Relaxed point defects in MgCr2O4 (Cmcm)

Each is one defect in a periodic cell, named by the atoms that it adds and removes. Nearby atoms may have rearranged, and its site needn't be the most stable one. Unless it was free, the lattice is the bulk crystal's, which may come from another functional.

One O vacancy (Cr32Mg16O63), relaxed in r2SCAN+U:
111
Lattice="2.8529 9.5389 0 5.6776 0.0085 9.691 0 0 -19.382" pbc="T T T"
O 1.427 4.771 -19.368
O 2.856 9.537 -19.372
O 1.414 2.187 -15.636
O 2.858 6.952 -15.637
Cr 2.84 3.502 -15.222
Cr 4.282 8.285 -15.223
Cr 1.353 1.312 -13.824
Cr 2.843 6.042 -13.842
O 2.823 2.62 -13.415
O 4.263 7.365 -13.427
O 1.415 0.363 -12.103
O 4.256 0.371 -12.11
Mg 4.279 3.695 -12.149
O 5.684 5.138 -12.114
O 2.879 5.156 -12.109
Mg 2.856 8.472 -12.121
Mg 5.69 8.479 -12.138
Mg 1.495 3.755 -11.945
O 2.846 2.59 -10.788
O 5.675 2.598 -10.796
O 4.267 7.368 -10.793
O 7.096 7.376 -10.793
Cr 1.419 1.256 -10.394
Cr 4.261 1.271 -10.384
Cr 2.858 6.048 -10.383
Cr 5.684 6.043 -10.386
O 1.432 4.739 -9.754
O 2.839 0.01 -9.675
O 4.27 4.776 -9.674
O 2.854 9.537 -9.686
Cr 2.858 3.497 -8.987
Cr 5.693 3.504 -8.993
Cr 4.278 8.271 -8.99
Cr 7.115 8.277 -8.988
O 1.426 2.18 -8.591
O 4.276 2.18 -8.573
O 2.858 6.942 -8.583
O 5.699 6.951 -8.581
Mg 2.833 1.064 -7.262
Mg 5.68 1.067 -7.263
O 2.846 4.401 -7.267
O 5.694 4.415 -7.268
Mg 4.263 5.844 -7.27
Mg 7.11 5.855 -7.26
O 4.27 9.171 -7.268
O 7.11 9.18 -7.262
O 1.437 2.172 -5.954
O 2.864 6.919 -5.958
O 5.698 6.942 -5.951
O 4.283 2.188 -5.939
Cr 5.677 3.499 -5.566
Cr 2.851 3.499 -5.531
Cr 4.273 8.263 -5.542
Cr 7.109 8.282 -5.531
O 4.272 4.755 -4.84
O 7.098 4.77 -4.845
O 2.854 9.535 -4.84
O 5.661 9.512 -4.842
O 8.528 9.542 -4.846
Cr 2.844 6.032 -4.152
Cr 5.681 6.027 -4.156
Cr 1.43 1.262 -4.15
Cr 4.3 1.308 -4.142
O 2.843 2.613 -3.725
O 4.259 7.35 -3.737
O 7.096 7.359 -3.735
Mg 1.415 3.691 -2.458
Mg 5.696 8.483 -2.462
O 1.418 0.366 -2.418
O 4.264 0.369 -2.417
O 5.686 5.102 -2.437
O 2.812 5.156 -2.414
Mg 2.853 8.469 -2.438
Mg 4.202 3.769 -2.221
O 5.676 2.589 -1.182
O 2.828 2.591 -1.096
O 4.259 7.361 -1.107
O 7.103 7.363 -1.109
Cr 1.415 1.265 -0.691
Cr 4.254 1.257 -0.703
Cr 5.683 6.047 -0.707
Cr 2.828 6.052 -0.688
O 4.263 4.74 -0.071
O 5.696 9.54 0.002
Cr 2.845 3.498 0.708
Cr 5.691 3.502 0.682
Cr 4.281 8.267 0.698
Cr 7.115 8.269 0.695
O 1.433 2.175 1.117
O 4.282 2.185 1.096
O 2.863 6.946 1.114
O 5.699 6.935 1.098
Mg 5.676 1.071 2.413
O 2.852 4.409 2.425
O 5.687 4.404 2.401
O 4.276 9.172 2.424
O 7.117 9.173 2.415
Mg 2.842 1.06 2.461
Mg 4.269 5.848 2.473
Mg 7.107 5.846 2.457
O 4.261 2.179 3.735
O 5.696 6.943 3.736
Cr 5.686 3.497 4.14
Cr 7.123 8.27 4.144
O 4.268 4.777 4.832
O 7.099 4.772 4.839
O 5.735 9.515 4.819
Cr 4.233 1.268 5.539
Cr 5.683 6.043 5.542
O 5.67 2.599 5.945
O 7.105 7.362 5.951
